Relaxed structures: amorphous Hf54Al32Y14 oxynitride with 22% N

A learned potential made each cell by melting and quenching, and DFT then relaxed it at 0 K.

A cell of the glass, with its volume free (Al12Hf20N13O46Y5), relaxed in r2SCAN+rVV10:
96
Lattice="10.5751 0 0 0 10.5751 0 0 0 10.5751" pbc="T T T"
Al 5.77 5.399 0.044
Hf 8.905 8.367 0.044
N 7.766 1.436 0.126
N 7.201 6.675 0.105
Hf 3.485 7.904 0.152
Al 1.154 0.332 0.31
O 9.717 4.161 0.26
O 10.478 1.727 0.533
O 2.107 9.311 0.466
O 1.904 4.144 0.687
N 10.27 9.779 0.906
O 2.437 1.402 1.145
O 6.749 4.123 1.097
N 9.938 6.877 1.095
N 7.478 9.476 1.123
O 4.649 6.158 1.205
Hf 8.447 5.461 1.289
O 2.068 6.792 1.393
Hf 8.83 0.502 1.645
Hf 6.18 7.924 1.745
O 4.18 3.528 1.881
Hf 0.187 3.249 1.989
Hf 0.696 8.33 2.024
O 4.267 8.548 2.085
Hf 2.889 5.147 2.243
O 7.225 6.353 2.771
O 9.032 4.079 2.86
Hf 3.388 1.844 2.993
O 7.563 0.906 3.202
N 10.241 1.703 3.285
N 1.678 3.852 3.349
Y 5.891 4.547 3.301
O 9.723 8.768 3.416
N 4.611 0.388 3.499
Al 3.646 9.325 3.587
O 6.483 8.725 3.701
N 1.826 8.875 3.67
Al 6.303 10.471 3.891
O 4.043 5.683 3.969
O 2.044 1.057 4.142
Hf 8.543 2.483 4.251
Y 8.25 7.58 4.42
O 4.064 3.188 4.532
O 6.619 2.999 4.634
Al 1.147 2.471 4.679
Y 0.223 10.244 4.702
Al 2.913 4.706 5.187
Al 2.087 7.933 5.25
O 1.806 6.202 5.318
N 3.901 8.544 5.346
O 6.607 5.714 5.355
O 8.731 0.924 5.595
O 6.205 0.276 5.676
Hf 5.132 2.112 5.787
Hf 4.955 6.803 5.772
O 9.427 6.551 5.862
N 1.853 3.479 6.046
N 9.008 3.546 6.06
O 0.581 1.29 6.167
O 8.393 8.997 6.29
Y 0.241 4.997 6.505
O 1.153 8.815 6.528
O 3.924 5.385 6.669
O 3.706 1.067 6.81
Al 9.652 1.94 6.837
Al 7.737 0.005 6.867
Hf 7.405 4.484 6.955
Hf 4.648 9.73 6.999
O 5.598 3.503 7.184
O 5.647 7.936 7.279
Hf 1.986 2.116 7.583
Hf 9.069 7.538 7.588
O 7.519 6.241 7.907
O 6.28 0.005 8.059
O 8.77 1.012 8.068
O 0.054 2.879 8.152
Al 4.37 4.546 8.242
O 10.264 5.965 8.311
Hf 1.541 9.052 8.493
O 3.546 9.327 8.544
N 2.91 3.482 8.737
Al 6.367 7.356 8.922
O 7.704 8.626 8.945
O 7.62 3.55 8.956
O 10.232 8.516 8.995
O 1.421 0.483 9.068
O 5.023 6.102 9.082
O 2.182 7.241 9.286
Hf 9.247 2.466 9.579
O 5.139 3.876 9.867
Y 0.786 5.745 10.134
Hf 6.401 10.445 10.073
O 5.385 8.571 10.283
O 5.143 1.447 10.433
Al 6.519 2.811 10.357
Hf 3.464 2.79 10.554

A cell of the glass, with its volume free (Al12Hf21N14O48Y6), relaxed in r2SCAN+rVV10:
101
Lattice="10.7822 0 0 0 10.7822 0 0 0 10.7822" pbc="T T T"
O 3.803 5.129 0.103
O 10.548 10.414 0.076
O 7.7 0.615 0.338
Hf 4.728 3.197 0.409
O 2.269 0.184 0.478
O 0.375 3.472 0.492
Hf 7.62 5.1 0.635
Hf 10.711 7.203 0.878
Hf 1.901 4.712 1.029
O 2.805 2.764 1.072
Al 6.514 7.73 1.224
N 8.394 3.34 1.267
O 1.545 8.457 1.301
O 7.185 9.315 1.313
O 4.637 10.291 1.394
Al 6.288 0.148 1.513
O 5.673 1.824 1.494
Al 4.5 5.825 1.591
O 4.817 7.541 1.632
N 5.765 4.45 1.834
O 0.125 1.521 1.941
Y 9.39 10.521 1.878
O 7.506 6.584 2.17
O 9.621 8.339 2.18
N 0.25 5.617 2.277
Hf 10.2 3.504 2.425
Y 3.239 9.059 2.586
Hf 6.993 2.798 2.716
N 3.097 5.463 2.709
Hf 2.09 1.811 2.758
O 7.271 0.583 3.004
O 2.205 0.018 3.676
N 1.085 3.308 3.733
Hf 8.528 7.473 3.672
Hf 1.485 6.139 3.893
O 3.664 2.366 3.958
O 10.109 10.694 4.026
N 8.841 3.047 4.088
Hf 4.431 4.536 4.157
O 1.962 8.057 4.177
O 4.926 10.318 4.336
O 7.273 8.804 4.442
Al 6.654 10.452 4.401
N 6.213 3.455 4.539
O 10.094 7.924 4.807
O 5.188 6.176 4.868
O 8.165 5.985 5.081
Hf 9.353 1.294 5.205
Al 7.822 4.258 5.166
Hf 0.701 9.443 5.184
Hf 3.584 0.75 5.262
O 2.78 5.039 5.324
O 0.172 5.585 5.432
O 7.395 0.812 5.614
Hf 1.05 3.788 5.782
Al 6.348 2.303 5.968
Y 6.261 7.517 6.132
N 2.169 10.463 6.316
O 10.49 2.455 6.432
Al 10 6.967 6.353
O 2.414 2.288 6.458
O 10.251 10.722 6.563
N 4.993 1.393 6.705
O 7.352 3.521 6.87
Al 3.238 5.379 7.042
N 0.687 8.126 7.021
O 8.512 7.856 7.146
O 4.611 4.302 7.263
N 4.816 8.918 7.31
Hf 0.993 1.141 7.52
O 1.697 4.642 7.619
Hf 2.606 8.989 7.717
O 9.918 5.946 7.913
O 6.384 6.229 7.955
N 3.022 6.89 7.985
Hf 5.636 10.625 8.049
Hf 3.878 2.445 8.162
Al 6.278 4.409 8.17
Y 9.875 9.504 8.401
Hf 1.039 6.43 8.534
O 7.61 0.109 8.619
O 1.255 10.322 8.797
Hf 8.248 6.663 8.887
O 1.992 2.187 9.043
O 10.182 1.571 9.084
N 4.302 0.789 9.24
Y 4.748 7.445 9.331
N 5.585 3.183 9.391
O 7.766 4.573 9.371
Y 8.139 2.231 9.626
O 8.398 8.524 9.722
O 0.343 8.093 9.755
O 3.092 8.939 9.863
O 5.71 9.452 9.901
Al 7.411 9.868 10.187
O 1.283 5.969 10.474
O 6.518 6.722 10.535
Al 1.365 9.468 10.544
Hf 0.792 1.552 10.597
Al 3.923 10.41 10.554
O 9.187 6.214 10.751

A cell of the glass, with its volume free (Al13Hf21N14O48Y5), relaxed in r2SCAN+rVV10:
101
Lattice="10.7141 0 0 0 10.7141 0 0 0 10.7141" pbc="T T T"
Y 1.512 6.18 0.023
Al 7.591 0.925 0.076
Al 4.287 3.868 0.149
Al 10.452 1.004 0.235
O 6.767 7.162 0.205
O 0.791 2.392 0.321
Al 3.193 0.828 0.359
N 4.419 10.191 0.662
Hf 8.742 6.754 0.92
O 4.036 2.319 1.008
O 7.085 2.42 1.019
O 4.368 7.545 1.087
O 7.001 10.344 1.075
O 4.616 4.953 1.547
O 2.031 0.073 1.569
Al 5.758 6.49 1.64
O 1.801 4.518 1.772
N 9.113 8.588 1.784
Hf 0.164 9.482 1.769
O 10.037 0.66 1.876
Al 0.656 3.171 1.93
O 1.558 7.905 1.863
Hf 3.388 9.018 2.043
O 7.252 5.504 2.113
Y 5.499 1.063 2.179
O 10.281 6.163 2.375
N 9.672 3.352 2.636
Hf 7.643 3.575 2.6
Al 3.292 4.705 2.751
O 6.475 7.848 2.778
Hf 7.711 9.53 2.913
O 3.74 0.239 3.246
Al 1.112 6.668 3.283
O 1.234 2.227 3.357
Al 2.07 0.696 3.473
O 2.804 6.201 3.475
N 8.04 0.925 3.586
Al 9.842 4.907 3.592
O 6.043 2.841 3.748
O 0.724 10.192 3.678
O 3.927 8.454 3.877
Hf 9.96 1.284 3.979
O 5.974 10.367 4.146
O 3.461 3.72 4.205
O 5.334 5.848 4.286
Hf 7.18 6.767 4.379
N 8.253 5.029 4.49
O 0.543 5.244 4.55
O 8.431 8.505 4.525
O 1.12 7.655 4.785
Hf 4.137 10.094 5.099
Hf 6.818 1.252 5.189
Hf 3.552 6.839 5.326
N 2.341 0.557 5.442
Hf 5.129 4.042 5.352
N 9.909 2.597 5.587
Y 1.613 3.418 5.603
O 9.996 10.496 5.728
Hf 1.061 9.52 5.781
Al 0.559 6.428 6.105
O 6.748 3.116 6.257
Hf 8.662 4.005 6.308
O 7.102 7.514 6.283
O 4.95 0.724 6.431
N 3.336 8.606 6.394
N 2.214 5.71 6.636
Hf 8.504 9.123 6.597
N 7.622 0.251 6.71
N 4.967 5.755 6.726
O 3.74 3.278 6.813
O 10.04 5.417 6.907
O 10.558 7.987 6.918
Hf 2.734 0.852 7.602
Y 9.867 1.196 7.598
O 1.264 2.445 7.778
N 1.324 10.189 7.799
Hf 3.598 4.91 7.937
Hf 6.054 0.012 8.042
Hf 6.256 6.847 7.975
O 9.005 3.249 8.188
O 7.625 5.425 8.163
Al 3.264 8.536 8.241
O 9.313 9.8 8.323
N 6.668 8.885 8.581
O 4.075 10.115 8.611
Hf 0.169 8.785 8.928
Hf 9.613 5.37 8.951
O 4.501 7.386 8.997
O 1.998 7.795 9.264
O 6.478 1.295 9.463
Al 1.569 3.053 9.516
Y 7.256 3.488 9.499
O 5.282 4.312 9.475
O 0.556 4.541 9.527
O 2.739 1.594 9.56
O 2.858 4.346 9.899
O 9.072 1.322 9.984
N 10.121 7.06 10.052
Hf 5.496 8.711 10.376
O 0.272 10.079 10.522
O 8.586 4.841 10.63

A cell of the glass, with its volume free (Al12Hf20N13O46Y5), relaxed in r2SCAN+rVV10:
96
Lattice="10.4458 0 0 0 10.4458 0 0 0 10.4458" pbc="T T T"
N 5.71 2.513 0.078
O 6.258 5.081 0.062
O 0.54 0.884 0.393
N 8.921 3.459 0.444
O 4.929 7.409 0.424
Al 6.6 6.726 0.617
Hf 2.371 2.084 0.722
Al 7.087 3.617 0.784
N 1.721 8.826 0.989
O 9.459 6.313 1.148
Hf 3.915 9.375 1.186
Hf 7.099 9.871 1.413
Y 4.125 5.562 1.597
N 1.766 5.663 1.578
Hf 10.387 4.486 1.661
O 3.695 3.333 1.829
Al 5.228 2.108 1.908
O 8.76 8.819 2.002
Hf 0.121 9.752 1.969
N 3.707 0.788 2.198
Al 1.773 7.406 2.246
N 6.819 6.553 2.41
O 6.596 0.957 2.453
O 1.039 2.869 2.499
O 5.563 9.089 2.463
O 9.298 1.044 2.637
N 6.704 3.344 2.599
O 3.53 7.656 2.675
Hf 8.769 7.003 3.09
Al 7.821 1.946 3.382
O 9.766 5.187 3.447
N 0.405 8.046 3.397
O 1.219 0.288 3.464
Al 0.158 1.821 3.685
Hf 5.5 7.493 3.675
Al 3.033 0.474 3.875
Y 2.663 3.646 3.865
Al 6.268 4.493 3.896
N 4.625 5.348 3.877
O 9.222 2.837 4.385
O 7.693 8.042 4.549
O 3.764 1.816 4.844
O 7.555 5.322 4.82
O 7.366 1.212 4.992
Al 9.142 4.525 5.041
O 2.88 9.522 5.029
Hf 0.845 9.103 5.075
O 1.153 2.207 5.159
O 5.593 9.798 5.342
O 5.869 3.46 5.404
O 2.301 5.147 5.369
O 9.675 10.28 5.427
O 5.362 7.24 5.68
Hf 7.719 9.723 5.678
Hf 5.493 1.386 5.983
Hf 4.303 5.434 5.974
O 9.816 5.83 6.06
Y 9.783 1.776 6.612
O 0.97 7.923 6.579
Hf 4.189 8.996 6.596
Y 7.608 6.59 6.718
O 8.486 3.734 6.828
Al 6.755 3.726 6.901
Hf 1.19 5.959 6.882
Y 2.448 2.227 7.08
O 3.335 6.829 7.109
O 3.764 3.946 7.236
N 4.169 0.484 7.321
O 8.275 8.528 7.272
O 7.06 0.321 7.383
O 0.697 3.72 7.368
O 5.969 5.202 7.528
O 1.077 0.596 7.741
O 5.914 2.502 7.828
O 5.668 8.248 8.04
O 9.418 2.092 8.697
Hf 9.723 4.12 8.746
O 8.482 5.784 8.676
O 2.93 8.716 8.693
Hf 7.36 9.465 8.873
N 0.651 5.94 8.984
Hf 4.168 7.25 8.988
Hf 4.863 3.996 9.096
Hf 4.86 1.032 9.243
Hf 1.369 9.846 9.314
O 3.327 2.576 9.362
O 10.011 8.986 9.39
N 3.579 5.415 9.736
Hf 9.563 7.099 9.763
O 3.076 0.354 10.197
Al 1.853 5.244 10.16
O 7.591 7.866 10.192
O 8.229 0.297 10.345
N 5.673 9.928 10.287
Al 9.353 1.672 10.389
O 1.096 3.63 10.381

A cell of the glass, with its volume free (Al12Hf21N14O48Y6), relaxed in r2SCAN+rVV10:
101
Lattice="10.8122 0 0 0 10.8122 0 0 0 10.8122" pbc="T T T"
O 3.441 1.992 0.001
Hf 2.793 4.059 0.133
Al 7.598 1.8 0.183
Hf 10.564 3.917 0.282
Hf 6.274 7.925 0.378
O 6.845 6.031 0.532
O 2.915 10.436 0.654
N 0.139 8.662 0.821
O 8.684 0.553 0.977
O 6.209 0.815 0.978
N 7.056 3.4 1.121
O 0.737 0.732 1.233
O 7.961 8.814 1.168
N 10.444 6.016 1.436
O 1.513 3.394 1.663
Hf 5.531 4.683 1.672
Y 4.313 0.973 1.97
O 3.271 5.207 1.987
Hf 1.639 6.485 1.969
O 5.512 9.247 1.974
Hf 1.533 9.648 1.976
O 2.911 8.072 2.061
N 9.738 3.384 2.269
Hf 7.331 10.431 2.264
O 4.499 3.126 2.608
Y 9.394 7.863 2.601
Al 7.961 3.077 2.655
O 5.376 6.521 2.842
Hf 0.308 1.926 2.873
Al 4.467 8.151 2.861
Al 10.183 5.025 2.96
O 7.701 1.46 3.498
O 0.646 8.074 3.454
N 10.311 0.104 3.593
Hf 2.872 3.917 3.622
O 1.061 5.23 3.674
N 2.386 10.366 3.726
O 6.997 4.029 3.835
O 7.929 9.299 3.889
O 1.903 2.183 3.993
O 4.95 0.658 4.082
N 9.175 6.088 4.06
Al 9.106 1.08 4.568
Al 4.905 6.26 4.572
O 4.332 7.948 4.594
O 10.035 2.571 4.758
Hf 0.693 9.775 4.8
Hf 3.188 0.705 5.217
Y 6.006 2.295 5.177
O 3.851 2.673 5.213
N 3.53 5.229 5.16
Hf 7.986 5.043 5.329
Y 0.246 6.57 5.509
Al 8.338 9.355 5.625
O 6.265 6.026 5.698
O 10.004 8.669 5.852
O 8.551 0.318 6.012
O 1.757 8.217 6.012
Al 3.487 8.313 6.095
O 7.847 3.109 6.272
Al 10.207 3.384 6.32
O 1.234 0.204 6.357
O 9.704 5.058 6.448
O 3.977 10.004 6.365
O 1.142 3.551 6.647
Hf 3.143 3.865 6.733
N 7.291 8.899 6.982
O 6.07 0.916 7.177
O 5.181 3.677 7.228
Hf 5.393 5.711 7.538
N 4.399 7.586 7.541
O 3.033 1.928 7.613
O 9.919 2.218 7.608
Hf 7.982 1.503 7.707
Hf 5.505 9.507 7.675
Y 0.698 9.209 7.881
Hf 1.027 1.825 8.104
O 3.436 5.139 8.335
O 0.938 6.965 8.357
O 6.964 5.543 8.596
Al 8.146 9.084 8.578
Y 4.833 1.928 8.917
O 8.418 0.047 9.054
Hf 2.829 6.934 9.104
O 2.442 8.926 9.113
N 9.738 8.602 9.246
O 6.951 2.463 9.338
O 4.733 10.55 9.293
N 0.722 0.247 9.392
O 6.666 8.683 9.463
N 1.23 2.969 9.87
O 9.483 5.316 9.934
Hf 7.639 4.469 10.119
Hf 10.65 6.985 10.22
Al 3.664 9.509 10.185
O 9.071 2.837 10.399
O 4.321 7.875 10.548
Hf 10.002 10.255 10.565
Al 1.792 1.205 10.675
O 4.773 4.379 10.661
N 1.795 5.962 10.704
